Relaxed crystal structures

TaO2F (P4/mmm), relaxed in HSE06:
{"group": "P4/mmm", "cell": {"a": 3.847, "c": 4.072}, "sites": [["Ta", "1a", 0, 0, 0], ["O", "2f", 0.5, 0, 0], ["F", "1b", 0, 0, 0.5]]}

TaO2F (Pmma), relaxed in HSE06:
{"group": "Pmma", "cell": {"a": 5.617, "b": 3.784, "c": 5.619}, "sites": [["Ta", "2e", 0.25, 0, 0.2242], ["O", "2a", 0, 0, 0], ["O", "2f", 0.25, 0.5, 0.2763], ["F", "2c", 0, 0, 0.5]]}

Ta2O3F4 (P4/m), relaxed in r2SCAN:
{"group": "P4/m", "cell": {"a": 8.925, "c": 3.795}, "sites": [["Ta", "4j", 0.4, 0.8133, 0], ["O", "4k", 0.4091, 0.7843, 0.5], ["O", "2e", 0.5, 0, 0], ["F", "4j", 0.2067, 0.8861, 0], ["F", "4j", 0.5986, 0.6945, 0]]}

Ta2O3F4 (P4/m), relaxed in HSE06:
{"group": "P4/m", "cell": {"a": 8.964, "c": 3.789}, "sites": [["Ta", "4j", 0.4024, 0.8134, 0], ["O", "4k", 0.412, 0.785, 0.5], ["O", "2e", 0.5, 0, 0], ["F", "4j", 0.2104, 0.8858, 0], ["F", "4j", 0.5998, 0.6941, 0]]}

TaOF3 (Cmcm), relaxed in HSE06:
{"group": "Cmcm", "cell": {"a": 3.779, "b": 16.259, "c": 5.697}, "sites": [["Ta", "4c", 0, 0.0937, 0.25], ["O", "4c", 0.5, 0.0762, 0.25], ["F", "4a", 0, 0, 0], ["F", "8f", 0, 0.1689, 0.0095]]}

Ta2O3F4 (P4/mbm), relaxed in r2SCAN:
{"group": "P4/mbm", "cell": {"a": 7.835, "c": 3.792}, "sites": [["Ta", "4g", 0.1686, 0.6686, 0], ["O", "4h", 0.1913, 0.6913, 0.5], ["O", "2d", 0, 0.5, 0], ["F", "8i", 0.2964, 0.4379, 0]]}

CaO2 (I4/mmm), relaxed in HSE06:
{"group": "I4/mmm", "cell": {"a": 3.268, "c": 6.873}, "sites": [["Ca", "2a", 0, 0, 0], ["O", "4e", 0, 0, 0.3927]]}

CaO2 (C2/c), relaxed in HSE06:
{"group": "C2/c", "cell": {"a": 6.728, "b": 3.66, "c": 7.006, "beta": 117.67}, "sites": [["Ca", "4e", 0, 0.6403, 0.25], ["O", "8f", 0.2548, 0.1423, 0.4141]]}

Ta2O3F4 (Cmcm), relaxed in HSE06:
{"group": "Cmcm", "cell": {"a": 17.164, "b": 5.54, "c": 5.622}, "sites": [["Ta", "8g", 0.1111, 0.2233, 0.25], ["O", "8e", 0.1219, 0, 0], ["O", "4c", 0, 0.2275, 0.25], ["F", "8e", 0.097, 0.5, 0], ["F", "8g", 0.213, 0.343, 0.25]]}

Ta2O3F4 (P4/m), relaxed in HSE06:
{"group": "P4/m", "cell": {"a": 8.738, "c": 7.894}, "sites": [["Ta", "8l", 0.3889, 0.7872, 0.2379], ["O", "8l", 0.6, 0.7061, 0.2492], ["O", "4j", 0.3904, 0.8076, 0], ["F", "4k", 0.4156, 0.7932, 0.5], ["F", "4i", 0.5, 0, 0.2548], ["F", "8l", 0.2197, 0.909, 0.28]]}
